Relaxed surfaces of Hf4CN3 (R-3m)

Miller indices refer to the conventional cell with roughly a = 3.2 Å, c = 31.5 Å. A slab's termination, or an adsorbate's site, needn't be the most stable one. Unless it was free, the lattice is the bulk crystal's, which may come from another functional.

A (01-18) slab with N added as an adsorbate (C8Hf32N25), relaxed in RPBE with the first 32 atoms held:
65
Lattice="6.5119 0 0 0 13.0232 0 0 0 21.9645" pbc="T T F"
N 0 6.431 6.233
N 3.256 6.431 6.233
C 0 9.791 6.219
C 3.256 9.791 6.219
N 0 0.072 6.276
N 3.256 0.072 6.276
N 0 3.255 6.265
N 3.256 3.255 6.265
Hf 1.628 1.643 6.433
Hf 4.884 1.643 6.433
Hf 1.628 4.882 6.423
Hf 4.884 4.882 6.423
Hf 1.628 8.159 6.362
Hf 4.884 8.159 6.362
Hf 1.628 11.376 6.387
Hf 4.884 11.376 6.387
N 1.628 1.632 8.518
N 4.884 1.632 8.518
N 1.628 4.869 8.518
N 4.884 4.869 8.518
C 1.628 8.138 8.528
C 4.884 8.138 8.528
N 1.628 11.419 8.497
N 4.884 11.419 8.497
Hf 0 6.541 8.64
Hf 3.256 6.541 8.64
Hf 0 9.742 8.622
Hf 3.256 9.742 8.622
Hf 0 0.012 8.656
Hf 3.256 0.012 8.656
Hf 0 3.243 8.664
Hf 3.256 3.243 8.664
Hf 1.628 1.645 10.831
Hf 4.884 1.65 10.829
Hf 1.628 8.104 10.825
Hf 4.884 8.111 10.821
Hf 1.628 11.413 10.797
Hf 4.884 11.412 10.793
Hf 1.628 4.861 10.922
Hf 4.884 4.883 10.867
C 0.003 6.51 10.942
C 3.253 6.51 10.942
N 0.001 9.783 10.946
N 3.255 9.783 10.946
N 3.257 13.022 10.944
N 6.511 13.022 10.944
N 3.272 3.221 10.984
N 6.496 3.221 10.984
Hf 0.004 9.787 13.038
Hf 3.252 9.787 13.038
Hf 0.004 12.995 13.028
Hf 3.252 12.995 13.028
N 1.628 1.471 13.091
Hf 3.286 6.554 13.095
Hf 6.482 6.554 13.095
N 4.884 1.57 13.193
Hf 0.013 3.283 13.218
Hf 3.243 3.283 13.218
N 1.628 8.243 13.218
N 4.884 8.229 13.243
N 1.628 11.398 13.194
N 4.884 11.4 13.191
C 4.884 4.89 13.264
C 1.628 4.953 13.292
N 1.628 3.998 14.398
